Relaxed structures from a DFT study of the reaction Sb (adatom) + As (top layer) → Sb (top layer) + As (adatom) (an adatom's exchange into the top layer) on clean Si(001)-2×1, with its top layer of As

They can include metastable forms and reference structures, such as a clean host or a free molecule. Learned potentials proposed many of the starting structures, and made any amorphous part.

A slab (As16H32SbSi96, net moment 1 μB), relaxed in r2SCAN+rVV10 with the first 64 atoms held:
145
Lattice="15.3748 0 0 0 15.3748 0 0 0 25" pbc="T T F"
H 1.922 0.789 6
H 5.766 0.789 6
H 9.609 0.789 6
H 13.453 0.789 6
H 1.922 3.055 6
H 5.766 3.055 6
H 9.609 3.055 6
H 13.453 3.055 6
H 1.922 4.633 6
H 5.766 4.633 6
H 9.609 4.633 6
H 13.453 4.633 6
H 1.922 6.899 6
H 5.766 6.899 6
H 9.609 6.899 6
H 13.453 6.899 6
H 1.922 8.476 6
H 5.766 8.476 6
H 9.609 8.476 6
H 13.453 8.476 6
H 1.922 10.742 6
H 5.766 10.742 6
H 9.609 10.742 6
H 13.453 10.742 6
H 1.922 12.32 6
H 5.766 12.32 6
H 9.609 12.32 6
H 13.453 12.32 6
H 1.922 14.586 6
H 5.766 14.586 6
H 9.609 14.586 6
H 13.453 14.586 6
Si 1.922 1.922 6.968
Si 5.766 1.922 6.968
Si 9.609 1.922 6.968
Si 13.453 1.922 6.968
Si 1.922 5.766 6.968
Si 5.766 5.766 6.968
Si 9.609 5.766 6.968
Si 13.453 5.766 6.968
Si 1.922 9.609 6.968
Si 5.766 9.609 6.968
Si 9.609 9.609 6.968
Si 13.453 9.609 6.968
Si 1.922 13.453 6.968
Si 5.766 13.453 6.968
Si 9.609 13.453 6.968
Si 13.453 13.453 6.968
Si 0 1.922 8.327
Si 3.844 1.922 8.327
Si 7.687 1.922 8.327
Si 11.531 1.922 8.327
Si 0 5.766 8.327
Si 3.844 5.766 8.327
Si 7.687 5.766 8.327
Si 11.531 5.766 8.327
Si 0 9.609 8.327
Si 3.844 9.609 8.327
Si 7.687 9.609 8.327
Si 11.531 9.609 8.327
Si 0 13.453 8.327
Si 3.844 13.453 8.327
Si 7.687 13.453 8.327
Si 11.531 13.453 8.327
Si 3.888 0 9.685
Si 7.643 0 9.685
Si 11.573 0 9.685
Si 15.332 0 9.685
Si 3.882 3.844 9.684
Si 7.65 3.844 9.685
Si 11.561 3.843 9.681
Si 15.344 3.842 9.68
Si 3.889 7.687 9.686
Si 7.643 7.687 9.687
Si 11.569 7.687 9.683
Si 15.336 7.687 9.682
Si 3.882 11.531 9.684
Si 7.65 11.531 9.685
Si 11.562 11.532 9.681
Si 15.344 11.533 9.68
Si 1.922 0 10.936
Si 9.608 0 10.936
Si 1.923 7.687 10.941
Si 9.607 7.688 10.943
Si 1.925 3.859 10.953
Si 9.607 3.862 10.956
Si 1.925 11.515 10.953
Si 9.607 11.513 10.956
Si 5.765 3.839 11.138
Si 13.453 3.822 11.117
Si 13.453 7.687 11.138
Si 5.766 11.535 11.138
Si 13.453 11.553 11.117
Si 5.766 0 11.156
Si 13.453 0 11.152
Si 5.765 7.687 11.158
Si 1.924 1.925 12.233
Si 9.607 1.925 12.233
Si 1.924 13.45 12.233
Si 9.607 13.45 12.233
Si 1.936 5.785 12.265
Si 9.595 5.788 12.271
Si 1.936 9.59 12.265
Si 9.594 9.587 12.271
Si 13.454 5.733 12.511
Si 13.453 9.642 12.511
Si 5.766 1.926 12.567
Si 13.452 1.922 12.564
Si 5.765 5.747 12.555
Si 5.765 9.628 12.555
Si 5.766 13.449 12.567
Si 13.453 13.453 12.564
Si 0.169 1.921 13.744
Si 3.674 1.928 13.748
Si 7.857 1.93 13.749
Si 11.361 1.921 13.745
Si 0.128 5.727 13.721
Si 11.408 5.729 13.724
Si 0.127 9.648 13.721
Si 11.408 9.646 13.724
Si 3.674 13.446 13.748
Si 7.857 13.445 13.749
Si 0.17 13.454 13.744
Si 11.361 13.454 13.745
Si 3.706 5.796 13.777
Si 7.823 5.801 13.782
Si 3.705 9.577 13.778
Si 7.822 9.574 13.781
As 0.423 7.687 15.109
As 11.137 7.687 15.116
As 0.644 0 15.173
As 3.201 0 15.172
As 8.331 0 15.172
As 10.887 0 15.174
As 0.638 3.843 15.175
As 10.892 3.844 15.176
As 3.199 3.852 15.176
As 8.331 3.853 15.177
As 3.374 7.687 15.225
As 8.129 7.688 15.232
As 0.637 11.531 15.175
As 3.199 11.523 15.176
As 8.331 11.522 15.177
As 10.892 11.531 15.176
Sb 13.455 7.684 16.528

A slab (As16H32SbSi96, net moment 1 μB), relaxed in r2SCAN+rVV10 with the first 64 atoms held:
145
Lattice="15.3748 0 0 0 15.3748 0 0 0 25" pbc="T T F"
H 1.922 0.789 6
H 5.766 0.789 6
H 9.609 0.789 6
H 13.453 0.789 6
H 1.922 3.055 6
H 5.766 3.055 6
H 9.609 3.055 6
H 13.453 3.055 6
H 1.922 4.633 6
H 5.766 4.633 6
H 9.609 4.633 6
H 13.453 4.633 6
H 1.922 6.899 6
H 5.766 6.899 6
H 9.609 6.899 6
H 13.453 6.899 6
H 1.922 8.476 6
H 5.766 8.476 6
H 9.609 8.476 6
H 13.453 8.476 6
H 1.922 10.742 6
H 5.766 10.742 6
H 9.609 10.742 6
H 13.453 10.742 6
H 1.922 12.32 6
H 5.766 12.32 6
H 9.609 12.32 6
H 13.453 12.32 6
H 1.922 14.586 6
H 5.766 14.586 6
H 9.609 14.586 6
H 13.453 14.586 6
Si 1.922 1.922 6.968
Si 5.766 1.922 6.968
Si 9.609 1.922 6.968
Si 13.453 1.922 6.968
Si 1.922 5.766 6.968
Si 5.766 5.766 6.968
Si 9.609 5.766 6.968
Si 13.453 5.766 6.968
Si 1.922 9.609 6.968
Si 5.766 9.609 6.968
Si 9.609 9.609 6.968
Si 13.453 9.609 6.968
Si 1.922 13.453 6.968
Si 5.766 13.453 6.968
Si 9.609 13.453 6.968
Si 13.453 13.453 6.968
Si 0 1.922 8.327
Si 3.844 1.922 8.327
Si 7.687 1.922 8.327
Si 11.531 1.922 8.327
Si 0 5.766 8.327
Si 3.844 5.766 8.327
Si 7.687 5.766 8.327
Si 11.531 5.766 8.327
Si 0 9.609 8.327
Si 3.844 9.609 8.327
Si 7.687 9.609 8.327
Si 11.531 9.609 8.327
Si 0 13.453 8.327
Si 3.844 13.453 8.327
Si 7.687 13.453 8.327
Si 11.531 13.453 8.327
Si 7.657 -0.001 9.682
Si 11.568 0.001 9.686
Si 15.336 0 9.684
Si 3.882 3.844 9.682
Si 7.65 3.844 9.682
Si 11.576 3.844 9.687
Si 15.33 3.844 9.686
Si 3.875 7.689 9.68
Si 7.658 7.688 9.682
Si 11.568 7.686 9.686
Si 15.336 7.688 9.684
Si 3.886 11.531 9.685
Si 7.645 11.531 9.685
Si 11.575 11.531 9.685
Si 15.33 11.531 9.685
Si 3.874 15.373 9.68
Si 1.92 3.844 10.94
Si 9.611 3.844 10.943
Si 1.921 11.531 10.936
Si 9.61 11.531 10.936
Si 1.918 0.015 10.952
Si 9.612 0.019 10.958
Si 1.919 7.673 10.952
Si 9.612 7.668 10.958
Si 5.766 3.844 11.137
Si 5.765 7.709 11.117
Si 13.454 7.692 11.138
Si 5.765 15.353 11.117
Si 13.453 15.37 11.138
Si 13.454 3.844 11.158
Si 5.766 11.531 11.151
Si 13.453 11.531 11.156
Si 1.92 9.607 12.233
Si 9.611 9.606 12.233
Si 1.92 13.456 12.233
Si 9.611 13.456 12.233
Si 1.908 1.941 12.264
Si 9.624 1.945 12.273
Si 1.908 5.747 12.263
Si 9.623 5.741 12.274
Si 5.765 1.888 12.51
Si 5.764 5.799 12.51
Si 13.453 1.903 12.555
Si 13.453 5.784 12.555
Si 5.766 9.609 12.564
Si 13.452 9.605 12.567
Si 5.766 13.453 12.564
Si 13.453 13.457 12.567
Si 3.716 1.883 13.718
Si 7.808 1.884 13.725
Si 3.716 5.805 13.719
Si 7.808 5.803 13.725
Si 0.17 9.603 13.748
Si 3.674 9.611 13.744
Si 7.857 9.61 13.745
Si 11.361 9.601 13.75
Si 0.17 13.46 13.748
Si 3.674 13.452 13.744
Si 7.857 13.452 13.745
Si 11.361 13.46 13.749
Si 0.14 1.952 13.778
Si 11.398 1.958 13.783
Si 0.14 5.736 13.777
Si 11.398 5.729 13.784
As 3.423 3.844 15.106
As 8.066 3.844 15.119
As 0.646 0.007 15.177
As 3.207 0 15.174
As 8.325 -0.001 15.177
As 10.886 0.008 15.177
As 0.476 3.844 15.224
As 11.101 3.843 15.235
As 0.646 7.68 15.176
As 3.206 7.688 15.175
As 8.325 7.688 15.177
As 10.886 7.678 15.177
As 0.644 11.531 15.172
As 3.201 11.531 15.173
As 8.331 11.531 15.174
As 10.887 11.531 15.172
Sb 5.76 3.836 16.537

A slab (As16H32SbSi96, net moment 1 μB), relaxed in r2SCAN+rVV10 with the first 64 atoms held:
145
Lattice="15.3748 0 0 0 15.3748 0 0 0 25" pbc="T T F"
H 1.922 0.789 6
H 5.766 0.789 6
H 9.609 0.789 6
H 13.453 0.789 6
H 1.922 3.055 6
H 5.766 3.055 6
H 9.609 3.055 6
H 13.453 3.055 6
H 1.922 4.633 6
H 5.766 4.633 6
H 9.609 4.633 6
H 13.453 4.633 6
H 1.922 6.899 6
H 5.766 6.899 6
H 9.609 6.899 6
H 13.453 6.899 6
H 1.922 8.476 6
H 5.766 8.476 6
H 9.609 8.476 6
H 13.453 8.476 6
H 1.922 10.742 6
H 5.766 10.742 6
H 9.609 10.742 6
H 13.453 10.742 6
H 1.922 12.32 6
H 5.766 12.32 6
H 9.609 12.32 6
H 13.453 12.32 6
H 1.922 14.586 6
H 5.766 14.586 6
H 9.609 14.586 6
H 13.453 14.586 6
Si 1.922 1.922 6.968
Si 5.766 1.922 6.968
Si 9.609 1.922 6.968
Si 13.453 1.922 6.968
Si 1.922 5.766 6.968
Si 5.766 5.766 6.968
Si 9.609 5.766 6.968
Si 13.453 5.766 6.968
Si 1.922 9.609 6.968
Si 5.766 9.609 6.968
Si 9.609 9.609 6.968
Si 13.453 9.609 6.968
Si 1.922 13.453 6.968
Si 5.766 13.453 6.968
Si 9.609 13.453 6.968
Si 13.453 13.453 6.968
Si 0 1.922 8.327
Si 3.844 1.922 8.327
Si 7.687 1.922 8.327
Si 11.531 1.922 8.327
Si 0 5.766 8.327
Si 3.844 5.766 8.327
Si 7.687 5.766 8.327
Si 11.531 5.766 8.327
Si 0 9.609 8.327
Si 3.844 9.609 8.327
Si 7.687 9.609 8.327
Si 11.531 9.609 8.327
Si 0 13.453 8.327
Si 3.844 13.453 8.327
Si 7.687 13.453 8.327
Si 11.531 13.453 8.327
Si 3.888 0 9.683
Si 7.642 0 9.685
Si 11.579 0 9.684
Si 15.332 0 9.684
Si 3.881 3.842 9.681
Si 7.633 3.842 9.676
Si 11.585 3.842 9.677
Si 15.338 3.842 9.68
Si 3.891 7.687 9.688
Si 7.648 7.687 9.692
Si 11.573 7.687 9.692
Si 15.328 7.687 9.689
Si 3.88 11.533 9.681
Si 7.632 11.533 9.677
Si 11.584 11.533 9.677
Si 15.337 11.533 9.679
Si 1.923 0 10.929
Si 9.611 0.001 10.927
Si 1.921 3.842 10.93
Si 9.608 3.828 10.899
Si 1.922 7.688 10.931
Si 1.92 11.534 10.93
Si 9.608 11.547 10.9
Si 9.611 7.688 10.954
Si 5.764 0 11.149
Si 13.456 0 11.15
Si 5.76 3.833 11.141
Si 13.458 3.833 11.141
Si 5.759 11.543 11.142
Si 13.457 11.542 11.141
Si 5.772 7.688 11.158
Si 13.449 7.687 11.16
Si 1.922 1.92 12.226
Si 9.609 1.923 12.217
Si 9.61 5.73 12.209
Si 1.921 5.765 12.223
Si 1.921 9.611 12.223
Si 9.61 9.645 12.21
Si 1.922 13.455 12.226
Si 9.61 13.452 12.216
Si 5.765 1.919 12.567
Si 13.453 1.92 12.567
Si 5.75 5.748 12.557
Si 13.469 5.746 12.556
Si 5.75 9.627 12.557
Si 13.468 9.629 12.557
Si 5.766 13.456 12.567
Si 13.453 13.455 12.567
Si 0.172 1.919 13.739
Si 3.671 1.917 13.741
Si 7.861 1.904 13.733
Si 11.357 1.909 13.735
Si 7.845 5.601 13.71
Si 11.374 5.6 13.708
Si 0.178 5.761 13.743
Si 3.666 5.762 13.743
Si 0.177 9.615 13.743
Si 3.666 9.612 13.743
Si 7.843 9.77 13.71
Si 11.374 9.778 13.71
Si 0.172 13.456 13.74
Si 3.671 13.457 13.74
Si 7.863 13.469 13.733
Si 11.356 13.469 13.734
As 8.361 7.685 14.92
As 10.859 7.688 14.919
As 0.644 0.001 15.17
As 3.198 -0.001 15.168
As 10.883 0.002 15.155
As 0.645 3.841 15.167
As 3.197 3.84 15.169
As 8.335 3.79 15.202
As 10.882 3.792 15.205
As 0.643 7.688 15.168
As 3.198 7.687 15.165
As 0.646 11.536 15.167
As 3.198 11.534 15.169
As 8.336 11.585 15.2
As 10.882 11.586 15.206
As 8.333 15.372 15.157
Sb 9.607 7.683 17.197

A slab (As16H32SbSi96, net moment 1 μB), relaxed in r2SCAN+rVV10 with the first 64 atoms held:
145
Lattice="15.3748 0 0 0 15.3748 0 0 0 25" pbc="T T F"
H 1.922 0.789 6
H 5.766 0.789 6
H 9.609 0.789 6
H 13.453 0.789 6
H 1.922 3.055 6
H 5.766 3.055 6
H 9.609 3.055 6
H 13.453 3.055 6
H 1.922 4.633 6
H 5.766 4.633 6
H 9.609 4.633 6
H 13.453 4.633 6
H 1.922 6.899 6
H 5.766 6.899 6
H 9.609 6.899 6
H 13.453 6.899 6
H 1.922 8.476 6
H 5.766 8.476 6
H 9.609 8.476 6
H 13.453 8.476 6
H 1.922 10.742 6
H 5.766 10.742 6
H 9.609 10.742 6
H 13.453 10.742 6
H 1.922 12.32 6
H 5.766 12.32 6
H 9.609 12.32 6
H 13.453 12.32 6
H 1.922 14.586 6
H 5.766 14.586 6
H 9.609 14.586 6
H 13.453 14.586 6
Si 1.922 1.922 6.968
Si 5.766 1.922 6.968
Si 9.609 1.922 6.968
Si 13.453 1.922 6.968
Si 1.922 5.766 6.968
Si 5.766 5.766 6.968
Si 9.609 5.766 6.968
Si 13.453 5.766 6.968
Si 1.922 9.609 6.968
Si 5.766 9.609 6.968
Si 9.609 9.609 6.968
Si 13.453 9.609 6.968
Si 1.922 13.453 6.968
Si 5.766 13.453 6.968
Si 9.609 13.453 6.968
Si 13.453 13.453 6.968
Si 0 1.922 8.327
Si 3.844 1.922 8.327
Si 7.687 1.922 8.327
Si 11.531 1.922 8.327
Si 0 5.766 8.327
Si 3.844 5.766 8.327
Si 7.687 5.766 8.327
Si 11.531 5.766 8.327
Si 0 9.609 8.327
Si 3.844 9.609 8.327
Si 7.687 9.609 8.327
Si 11.531 9.609 8.327
Si 0 13.453 8.327
Si 3.844 13.453 8.327
Si 7.687 13.453 8.327
Si 11.531 13.453 8.327
Si 3.889 0 9.683
Si 7.646 -0.001 9.685
Si 15.338 0.003 9.679
Si 3.888 3.843 9.683
Si 7.646 3.845 9.686
Si 11.574 3.845 9.687
Si 15.339 3.841 9.679
Si 3.884 7.687 9.685
Si 7.641 7.683 9.684
Si 11.571 7.686 9.684
Si 15.334 7.685 9.683
Si 3.884 11.531 9.685
Si 7.641 11.535 9.684
Si 11.571 11.532 9.684
Si 15.333 11.533 9.683
Si 11.574 15.373 9.687
Si 1.924 0 10.934
Si 1.925 3.844 10.934
Si 9.611 3.853 10.943
Si 1.92 7.69 10.938
Si 9.606 7.68 10.934
Si 1.919 11.528 10.938
Si 9.605 11.539 10.934
Si 9.61 15.366 10.943
Si 13.461 0.006 11.143
Si 13.462 3.837 11.143
Si 13.452 7.682 11.144
Si 13.452 11.535 11.144
Si 5.766 0.001 11.15
Si 5.766 3.842 11.15
Si 5.762 7.686 11.152
Si 5.762 11.533 11.152
Si 1.924 1.922 12.229
Si 9.608 1.922 12.229
Si 1.925 5.766 12.231
Si 1.903 9.609 12.242
Si 9.578 9.61 12.209
Si 1.925 13.453 12.231
Si 9.617 5.772 12.259
Si 9.616 13.447 12.257
Si 13.463 9.609 12.548
Si 5.766 1.922 12.568
Si 13.46 1.922 12.568
Si 5.764 5.761 12.568
Si 13.476 5.752 12.555
Si 5.749 9.609 12.564
Si 5.764 13.457 12.568
Si 13.475 13.466 12.555
Si 0.176 1.922 13.746
Si 3.674 1.922 13.745
Si 7.859 1.922 13.746
Si 11.363 1.922 13.74
Si 11.406 5.674 13.739
Si 0.178 5.765 13.749
Si 3.674 5.767 13.747
Si 3.661 9.609 13.746
Si 7.832 9.609 13.745
Si 11.366 9.609 13.691
Si 0.178 13.454 13.749
Si 3.674 13.451 13.747
Si 11.403 13.543 13.738
Si 7.849 5.772 13.762
Si 0.153 9.61 13.765
Si 7.849 13.447 13.762
As 10.831 7.742 15.099
As 10.832 11.479 15.099
As 0.648 0.002 15.174
As 3.205 0 15.173
As 8.332 0.004 15.178
As 10.892 0.029 15.183
As 0.647 3.843 15.175
As 3.204 3.843 15.173
As 8.33 3.84 15.179
As 10.891 3.813 15.183
As 0.633 7.686 15.185
As 3.198 7.688 15.175
As 8.259 7.695 15.201
As 0.633 11.533 15.185
As 3.197 11.531 15.174
As 8.262 11.525 15.2
Sb 11.702 9.607 16.823

A slab (As16H32SbSi96, net moment 1 μB), relaxed in r2SCAN+rVV10 with the first 64 atoms held:
145
Lattice="15.3748 0 0 0 15.3748 0 0 0 25" pbc="T T F"
H 1.922 0.789 6
H 5.766 0.789 6
H 9.609 0.789 6
H 13.453 0.789 6
H 1.922 3.055 6
H 5.766 3.055 6
H 9.609 3.055 6
H 13.453 3.055 6
H 1.922 4.633 6
H 5.766 4.633 6
H 9.609 4.633 6
H 13.453 4.633 6
H 1.922 6.899 6
H 5.766 6.899 6
H 9.609 6.899 6
H 13.453 6.899 6
H 1.922 8.476 6
H 5.766 8.476 6
H 9.609 8.476 6
H 13.453 8.476 6
H 1.922 10.742 6
H 5.766 10.742 6
H 9.609 10.742 6
H 13.453 10.742 6
H 1.922 12.32 6
H 5.766 12.32 6
H 9.609 12.32 6
H 13.453 12.32 6
H 1.922 14.586 6
H 5.766 14.586 6
H 9.609 14.586 6
H 13.453 14.586 6
Si 1.922 1.922 6.968
Si 5.766 1.922 6.968
Si 9.609 1.922 6.968
Si 13.453 1.922 6.968
Si 1.922 5.766 6.968
Si 5.766 5.766 6.968
Si 9.609 5.766 6.968
Si 13.453 5.766 6.968
Si 1.922 9.609 6.968
Si 5.766 9.609 6.968
Si 9.609 9.609 6.968
Si 13.453 9.609 6.968
Si 1.922 13.453 6.968
Si 5.766 13.453 6.968
Si 9.609 13.453 6.968
Si 13.453 13.453 6.968
Si 0 1.922 8.327
Si 3.844 1.922 8.327
Si 7.687 1.922 8.327
Si 11.531 1.922 8.327
Si 0 5.766 8.327
Si 3.844 5.766 8.327
Si 7.687 5.766 8.327
Si 11.531 5.766 8.327
Si 0 9.609 8.327
Si 3.844 9.609 8.327
Si 7.687 9.609 8.327
Si 11.531 9.609 8.327
Si 0 13.453 8.327
Si 3.844 13.453 8.327
Si 7.687 13.453 8.327
Si 11.531 13.453 8.327
Si 3.888 0 9.684
Si 7.645 0 9.686
Si 11.573 0.001 9.685
Si 15.331 0 9.684
Si 3.879 3.839 9.672
Si 7.659 3.848 9.694
Si 11.559 3.849 9.693
Si 15.34 3.838 9.672
Si 3.884 7.687 9.682
Si 7.643 7.687 9.688
Si 11.574 7.687 9.688
Si 15.334 7.688 9.682
Si 3.88 11.536 9.672
Si 7.659 11.526 9.695
Si 11.559 11.527 9.694
Si 15.34 11.536 9.673
Si 1.922 -0.001 10.932
Si 9.609 0 10.939
Si 1.922 3.843 10.932
Si 1.922 7.688 10.931
Si 9.609 7.687 10.945
Si 1.922 11.532 10.932
Si 9.61 3.885 10.988
Si 9.609 11.489 10.989
Si 5.755 3.826 11.122
Si 13.464 3.825 11.121
Si 5.759 7.687 11.148
Si 13.459 7.688 11.147
Si 5.754 11.55 11.123
Si 13.464 11.55 11.122
Si 5.767 0 11.155
Si 13.452 0 11.153
Si 1.922 1.921 12.227
Si 9.608 1.929 12.237
Si 1.921 5.765 12.227
Si 1.921 9.61 12.228
Si 9.608 13.446 12.238
Si 1.922 13.453 12.227
Si 9.609 5.822 12.317
Si 9.608 9.551 12.318
Si 5.737 5.731 12.525
Si 13.48 5.73 12.522
Si 5.736 9.643 12.525
Si 13.481 9.643 12.523
Si 5.763 1.924 12.566
Si 13.455 1.924 12.564
Si 5.762 13.451 12.566
Si 13.455 13.452 12.564
Si 0.17 1.924 13.741
Si 3.671 1.923 13.743
Si 7.855 1.927 13.75
Si 11.362 1.927 13.748
Si 0.17 5.762 13.736
Si 3.672 5.764 13.737
Si 0.168 9.611 13.736
Si 3.673 9.611 13.737
Si 7.854 13.449 13.749
Si 11.363 13.448 13.747
Si 0.173 13.452 13.743
Si 3.67 13.451 13.743
Si 7.772 5.762 13.754
Si 11.447 5.76 13.752
Si 7.771 9.613 13.754
Si 11.445 9.611 13.753
As 0.643 0.001 15.169
As 3.199 0.001 15.169
As 8.331 -0.001 15.174
As 10.887 0 15.172
As 0.642 3.845 15.167
As 3.2 3.845 15.168
As 8.33 3.855 15.179
As 10.891 3.855 15.178
As 0.634 7.688 15.16
As 3.206 7.688 15.162
As 7.444 7.687 15.176
As 11.779 7.686 15.172
As 0.643 11.528 15.169
As 3.201 11.529 15.169
As 8.329 11.521 15.177
As 10.888 11.52 15.178
Sb 9.612 7.702 16.674

A slab (As16H32SbSi96, net moment 1 μB), relaxed in r2SCAN+rVV10 with the first 64 atoms held:
145
Lattice="15.3748 0 0 0 15.3748 0 0 0 25" pbc="T T F"
H 1.922 0.789 6
H 5.766 0.789 6
H 9.609 0.789 6
H 13.453 0.789 6
H 1.922 3.055 6
H 5.766 3.055 6
H 9.609 3.055 6
H 13.453 3.055 6
H 1.922 4.633 6
H 5.766 4.633 6
H 9.609 4.633 6
H 13.453 4.633 6
H 1.922 6.899 6
H 5.766 6.899 6
H 9.609 6.899 6
H 13.453 6.899 6
H 1.922 8.476 6
H 5.766 8.476 6
H 9.609 8.476 6
H 13.453 8.476 6
H 1.922 10.742 6
H 5.766 10.742 6
H 9.609 10.742 6
H 13.453 10.742 6
H 1.922 12.32 6
H 5.766 12.32 6
H 9.609 12.32 6
H 13.453 12.32 6
H 1.922 14.586 6
H 5.766 14.586 6
H 9.609 14.586 6
H 13.453 14.586 6
Si 1.922 1.922 6.968
Si 5.766 1.922 6.968
Si 9.609 1.922 6.968
Si 13.453 1.922 6.968
Si 1.922 5.766 6.968
Si 5.766 5.766 6.968
Si 9.609 5.766 6.968
Si 13.453 5.766 6.968
Si 1.922 9.609 6.968
Si 5.766 9.609 6.968
Si 9.609 9.609 6.968
Si 13.453 9.609 6.968
Si 1.922 13.453 6.968
Si 5.766 13.453 6.968
Si 9.609 13.453 6.968
Si 13.453 13.453 6.968
Si 0 1.922 8.327
Si 3.844 1.922 8.327
Si 7.687 1.922 8.327
Si 11.531 1.922 8.327
Si 0 5.766 8.327
Si 3.844 5.766 8.327
Si 7.687 5.766 8.327
Si 11.531 5.766 8.327
Si 0 9.609 8.327
Si 3.844 9.609 8.327
Si 7.687 9.609 8.327
Si 11.531 9.609 8.327
Si 0 13.453 8.327
Si 3.844 13.453 8.327
Si 7.687 13.453 8.327
Si 11.531 13.453 8.327
Si 3.886 0 9.683
Si 7.64 0 9.681
Si 11.573 0 9.683
Si 15.331 0 9.683
Si 3.88 3.839 9.674
Si 7.657 3.848 9.692
Si 11.56 3.848 9.693
Si 15.341 3.838 9.672
Si 3.886 7.687 9.682
Si 7.651 7.687 9.693
Si 11.575 7.687 9.689
Si 15.331 7.687 9.686
Si 3.879 11.536 9.673
Si 7.657 11.527 9.692
Si 11.56 11.527 9.693
Si 15.341 11.537 9.671
Si 1.921 0 10.932
Si 9.604 0 10.929
Si 1.922 3.843 10.932
Si 1.922 7.687 10.933
Si 1.922 11.532 10.932
Si 9.607 3.882 10.983
Si 9.617 7.687 10.956
Si 9.608 11.491 10.985
Si 5.755 3.828 11.125
Si 13.466 3.824 11.121
Si 5.763 7.687 11.149
Si 5.755 11.548 11.125
Si 13.466 11.551 11.12
Si 5.764 0 11.152
Si 13.453 0 11.15
Si 13.453 7.687 11.157
Si 1.92 1.921 12.228
Si 9.602 1.924 12.229
Si 1.924 5.765 12.229
Si 1.923 9.61 12.228
Si 1.92 13.453 12.228
Si 9.603 13.45 12.23
Si 9.617 5.811 12.32
Si 9.617 9.562 12.323
Si 5.743 5.735 12.531
Si 13.48 5.724 12.53
Si 5.74 9.641 12.529
Si 13.481 9.651 12.529
Si 5.76 1.922 12.564
Si 13.454 1.92 12.563
Si 5.76 13.453 12.564
Si 13.453 13.454 12.563
Si 0.17 1.922 13.743
Si 3.669 1.922 13.743
Si 7.851 1.922 13.745
Si 11.356 1.903 13.739
Si 0.172 5.76 13.738
Si 3.675 5.763 13.739
Si 0.172 9.614 13.738
Si 3.674 9.612 13.739
Si 0.17 13.453 13.743
Si 3.67 13.452 13.743
Si 7.851 13.453 13.745
Si 11.356 13.47 13.739
Si 11.445 5.685 13.762
Si 7.785 5.755 13.758
Si 7.781 9.622 13.757
Si 11.448 9.688 13.763
As 0.642 0 15.17
As 3.199 0 15.17
As 8.327 0 15.174
As 10.885 -0.001 15.17
As 0.643 3.844 15.169
As 3.201 3.844 15.17
As 8.324 3.839 15.18
As 10.886 3.797 15.18
As 0.634 7.687 15.162
As 3.209 7.687 15.163
As 7.464 7.688 15.185
As 0.643 11.531 15.17
As 3.201 11.531 15.17
As 8.324 11.535 15.181
As 10.886 11.576 15.181
Sb 11.736 7.685 15.42
As 9.399 7.759 16.659
